Relaxed structures: P63mc MgTe(11-20) on F-43m GaP(100)

1 cell of MgTe(11-20) on 4 of GaP(100), with [0001] along [01-1]; the film is strained by +3.4% and −2.6% in the plane and −0.1% along its normal. The learned potential PET-MAD placed the film on the substrate, for up to three pairs of terminations. DFT then relaxed up to 6 Å on each side of the interface, with the rest of the substrate held and the rest of the film rigid, and the same atoms of each slab alone.

The interface (28 Ga, 16 Mg, 28 P and 16 Te atoms), relaxed in r2SCAN+rVV10:
88
Lattice="0 7.6854 0 -7.6854 0 0 0 0 50.4" pbc="T T F"
Ga -5.764 1.923 7.678
Ga -1.921 5.766 7.678
P -1.918 0.254 7.808
P -1.916 3.591 7.809
P -5.761 4.096 7.808
P -5.759 7.434 7.809
Ga -7.683 3.841 9.256
Ga -3.838 3.842 9.255
Ga -7.681 7.685 9.255
Ga -3.84 7.684 9.256
P -7.679 1.92 10.64
P -3.845 1.92 10.639
P -3.836 5.762 10.64
P -0.002 5.763 10.639
Ga -5.759 1.921 11.995
Ga -1.92 1.922 11.988
Ga -5.763 5.765 11.988
Ga -1.917 5.763 11.995
P -5.764 0 13.348
P -1.921 0 13.348
P -5.764 3.843 13.348
P -1.921 3.843 13.348
Ga -3.843 0 14.707
Ga 0 0 14.707
Ga -3.843 3.843 14.707
Ga 0 3.843 14.707
P -3.843 1.921 16.066
P 0 1.921 16.066
P -3.843 5.764 16.066
P 0 5.764 16.066
Ga -5.764 1.921 17.424
Ga -1.921 1.921 17.424
Ga -5.764 5.764 17.424
Ga -1.921 5.764 17.424
P -5.764 0 18.783
P -1.921 0 18.783
P -5.764 3.843 18.783
P -1.921 3.843 18.783
Ga -3.827 0.004 20.137
Ga -0.017 3.847 20.137
Ga -0.017 0.006 20.154
Ga -3.826 3.848 20.154
P -3.8 1.914 21.51
P -0.052 1.941 21.501
P -3.792 5.783 21.5
P -0.043 5.756 21.51
Ga -5.772 1.966 22.766
Ga -5.758 5.809 22.766
Ga -1.925 1.884 22.969
Ga -1.919 5.727 22.968
P -5.913 0.064 24.115
P -5.615 3.906 24.115
P -2.097 3.809 24.416
P -1.747 7.651 24.417
Ga -7.629 3.558 25.101
Ga -3.901 7.399 25.101
Mg -4.121 3.65 26.221
Mg -7.408 7.493 26.222
Te -6.801 2.372 27.203
Te -4.732 6.213 27.203
Te -3.202 2.58 28.785
Te -0.648 6.423 28.785
Mg -0.689 3.643 29.112
Mg -3.161 7.485 29.113
Mg -4.435 3.581 31.129
Mg -7.103 7.424 31.13
Te -7.031 2.567 31.28
Te -4.507 6.41 31.28
Te -3.213 2.628 33.482
Mg -0.624 3.646 33.481
Te -0.64 6.47 33.482
Mg -3.229 7.489 33.482
Te -7.056 2.628 35.758
Mg -4.467 3.646 35.757
Te -4.483 6.47 35.758
Mg -7.072 7.489 35.758
Te -3.213 2.628 38.034
Mg -0.624 3.646 38.033
Te -0.64 6.47 38.034
Mg -3.229 7.489 38.034
Te -7.084 2.615 40.314
Te -4.459 6.458 40.309
Mg -4.464 3.603 40.373
Mg -7.08 7.443 40.376
Mg -2.78 0.159 42.038
Mg -1.086 4.001 42.035
Te -3.363 2.721 42.749
Te -0.504 6.561 42.745

The strained slab of P63mc MgTe(11-20) alone (16 Mg and 16 Te atoms), relaxed in r2SCAN+rVV10:
32
Lattice="0 7.6854 0 -7.6854 0 0 0 0 30.24" pbc="T T F"
Te -7.197 2.765 6.988
Te -4.331 6.607 6.986
Mg -6.603 0.209 7.718
Mg -4.93 4.056 7.722
Mg -0.638 3.655 9.349
Mg -3.21 7.498 9.349
Te -0.592 6.511 9.449
Te -3.254 2.67 9.452
Te -7.082 2.66 11.687
Mg -4.488 3.679 11.748
Te -4.454 6.505 11.683
Mg -7.052 7.519 11.751
Te -3.215 2.636 13.987
Mg -0.626 3.655 13.987
Te -0.642 6.479 13.988
Mg -3.231 7.498 13.988
Te -7.058 2.636 16.263
Mg -4.469 3.655 16.263
Te -4.485 6.479 16.264
Mg -7.074 7.498 16.264
Te -3.215 2.636 18.539
Mg -0.626 3.655 18.539
Te -0.642 6.479 18.54
Mg -3.231 7.498 18.539
Te -7.087 2.624 20.82
Te -4.462 6.467 20.815
Mg -4.466 3.612 20.879
Mg -7.082 7.452 20.882
Mg -2.783 0.168 22.543
Mg -1.088 4.01 22.541
Te -3.365 2.73 23.254
Te -0.506 6.57 23.251

The interface (28 Ga, 16 Mg, 28 P and 16 Te atoms), relaxed in r2SCAN+rVV10:
88
Lattice="0 7.6854 0 -7.6854 0 0 0 0 50.4" pbc="T T F"
P -1.919 3.831 6.858
P -5.761 7.674 6.858
Ga -4.31 -0.001 8.555
Ga -3.376 3.841 8.551
Ga -0.467 3.842 8.555
Ga -7.219 7.684 8.551
P -7.683 1.92 9.833
P -3.843 1.922 9.833
P -3.841 5.763 9.833
P 0 5.765 9.833
Ga -5.763 1.947 11.213
Ga -1.92 1.894 11.211
Ga -5.763 5.737 11.211
Ga -1.92 5.79 11.213
P -5.765 3.842 12.582
P -1.922 3.842 12.555
P -5.765 7.684 12.555
P -1.922 7.685 12.582
Ga -3.843 0 13.921
Ga 0 0 13.921
Ga -3.843 3.843 13.921
Ga 0 3.843 13.921
P -3.843 1.921 15.28
P 0 1.921 15.28
P -3.843 5.764 15.28
P 0 5.764 15.28
Ga -5.764 1.921 16.639
Ga -1.921 1.921 16.639
Ga -5.764 5.764 16.639
Ga -1.921 5.764 16.639
P -5.764 0 17.997
P -1.921 0 17.997
P -5.764 3.843 17.997
P -1.921 3.843 17.997
Ga -3.843 0 19.356
Ga 0 0 19.356
Ga -3.843 3.843 19.356
Ga 0 3.843 19.356
P -3.848 1.912 20.72
P -0.043 1.934 20.714
P -7.682 5.755 20.719
P -3.801 5.777 20.715
Ga -5.79 1.928 22.041
Ga -5.741 5.771 22.041
Ga -1.954 1.931 22.124
Ga -1.891 5.773 22.124
P -5.961 0.01 23.382
P -5.571 3.853 23.38
P -1.958 0.017 23.527
P -1.888 3.86 23.528
Ga -7.505 3.433 24.53
Ga -4.027 7.275 24.53
Ga -0.088 0.17 25.021
Ga -3.76 4.013 25.019
P -6.989 1.995 26.146
P -4.545 5.837 26.145
Te -3.421 2.35 27.203
Te -0.433 6.193 27.204
Mg -0.829 3.293 27.608
Mg -3.025 7.136 27.61
Mg -4.563 3.543 29.582
Mg -6.98 7.387 29.584
Te -7.135 2.518 29.881
Te -4.408 6.36 29.881
Te -3.281 2.581 31.93
Te -0.578 6.424 31.93
Mg -0.701 3.615 32.091
Mg -3.159 7.457 32.092
Te -7.059 2.546 34.286
Mg -4.47 3.564 34.285
Te -4.486 6.389 34.286
Mg -7.075 7.407 34.286
Te -3.217 2.546 36.562
Mg -0.627 3.564 36.561
Te -0.644 6.389 36.562
Mg -3.232 7.407 36.562
Te -7.059 2.546 38.838
Mg -4.47 3.564 38.837
Te -4.486 6.389 38.838
Mg -7.075 7.407 38.838
Te -3.245 2.533 41.118
Te -0.62 6.377 41.113
Mg -0.624 3.522 41.177
Mg -3.24 7.362 41.18
Mg -6.627 0.077 42.841
Mg -4.932 3.919 42.839
Te -4.35 6.48 43.549
Te -7.209 2.64 43.553
